Relaxed structures: ZnS/ZnS0.75Te0.25 on ZnS0.6875Se0.3125(001)

Each layer is strained to the substrate's lattice, and an alloy is one quasirandom cell.

Bulk ZnS0.75Te0.25, strained in its (001) plane (12 S, 4 Te and 16 Zn atoms), relaxed in r2SCAN+rVV10:
32
Lattice="7.7188 0 0 0 7.7188 0 0 0 11.2992" pbc="T T T"
Zn 0.156 3.845 0.57
Zn 3.694 3.86 0.611
Zn 0.023 0.015 0.716
Zn 3.83 0.001 0.743
S 1.908 0.028 2.074
S 5.81 0.041 2.068
S 1.903 3.826 2.075
Te 5.806 3.839 2.075
Zn 1.816 5.787 3.315
Zn 1.921 1.922 3.453
Zn 5.959 5.951 3.518
Zn 5.791 1.797 3.65
S 0.072 1.905 4.896
S 3.784 1.904 4.888
S 0.098 5.811 4.894
Te 3.813 5.805 4.905
Zn 0.139 3.856 6.225
Zn 0.163 0 6.255
Zn 3.685 0.151 6.399
Zn 3.705 3.698 6.369
S 1.888 0.021 7.819
Te 5.815 0.017 7.809
S 1.891 3.837 7.81
Te 5.816 3.84 7.813
Zn 1.929 5.803 9.145
Zn 1.912 1.916 9.172
Zn 5.801 1.927 9.502
Zn 5.781 5.789 9.472
S 0.092 1.894 10.636
S 3.772 1.9 10.639
S 0.084 5.82 10.633
S 3.767 5.819 10.64

A superlattice of the two layers (42 S, 6 Te and 48 Zn atoms), relaxed in r2SCAN:
96
Lattice="7.7188 0 0 0 7.7188 0 0 0 32.7549" pbc="T T T"
Zn 0.026 0.006 0.612
Zn 7.715 3.848 0.558
Zn 3.865 3.706 0.7
Zn 3.834 0.139 0.759
S 1.893 0.028 2.018
S 5.825 0.026 1.974
S 1.896 3.828 1.957
S 5.826 3.827 1.958
Zn 1.897 1.942 3.333
Zn 5.826 1.93 3.32
Zn 1.927 5.774 3.271
Zn 5.793 5.784 3.261
S 3.864 1.933 4.601
S 3.863 5.784 4.583
S 7.717 5.783 4.6
S 7.717 1.932 4.664
Zn 3.861 3.862 5.92
Zn 7.718 3.874 5.944
Zn 0 7.702 5.939
Zn 3.86 7.714 5.914
S 1.936 3.863 7.245
S 5.783 3.863 7.245
S 1.936 7.714 7.246
S 5.783 7.714 7.246
Zn 1.93 1.93 8.561
Zn 5.788 1.932 8.558
Zn 1.932 5.787 8.566
Zn 5.787 5.786 8.563
S 3.862 1.937 9.879
S 7.716 1.937 9.879
S 3.862 5.781 9.878
S 7.716 5.781 9.879
Zn 0 3.86 11.215
Zn 3.859 3.861 11.208
Zn 3.871 7.716 11.177
Zn 7.706 7.718 11.183
S 1.935 3.865 12.534
S 5.785 3.865 12.536
S 1.934 7.711 12.467
S 5.784 7.713 12.514
Zn 1.948 1.892 13.798
Zn 5.774 1.925 13.837
Zn 1.932 5.825 13.824
Zn 5.786 5.795 13.858
S 0.019 1.89 15.096
S 3.843 1.894 15.161
S 0.017 5.827 15.159
S 3.841 5.828 15.174
Zn 0.113 3.826 16.36
Zn 3.736 3.859 16.421
Zn 7.709 0.037 16.514
Zn 3.871 0.003 16.572
S 1.903 0.037 17.849
S 1.898 3.822 17.835
S 5.82 0.048 17.916
Te 5.813 3.838 17.919
Zn 1.811 5.786 19.088
Zn 1.922 1.928 19.243
Zn 5.964 5.953 19.349
Zn 5.794 1.802 19.485
S 0.085 1.909 20.708
S 3.776 1.906 20.697
S 0.113 5.811 20.701
Te 3.798 5.807 20.7
Zn 0.145 3.859 22.037
Zn 0.167 0 22.061
Zn 3.686 0.15 22.203
Zn 3.707 3.705 22.17
S 1.891 0.021 23.624
Te 5.816 0.018 23.615
S 1.897 3.837 23.615
Te 5.816 3.842 23.618
Zn 1.931 5.802 24.943
Zn 1.914 1.915 24.974
Zn 5.799 1.929 25.312
Zn 5.781 5.79 25.28
S 0.099 1.901 26.438
S 3.765 1.902 26.446
S 0.092 5.821 26.436
S 3.76 5.818 26.444
Zn 0.173 3.849 27.678
Zn 3.676 3.862 27.721
Zn 0.045 0.02 27.813
Zn 3.811 -0.001 27.845
S 5.81 0.042 29.128
Te 5.804 3.837 29.147
S 1.906 0.027 29.212
S 1.9 3.828 29.216
Zn 1.793 5.789 30.474
Zn 1.924 1.92 30.613
Zn 5.951 5.956 30.566
Zn 5.789 1.79 30.703
S 0.019 1.899 31.995
S 3.838 1.895 31.999
S 0.031 5.815 32.007
Te 3.847 5.81 32.001
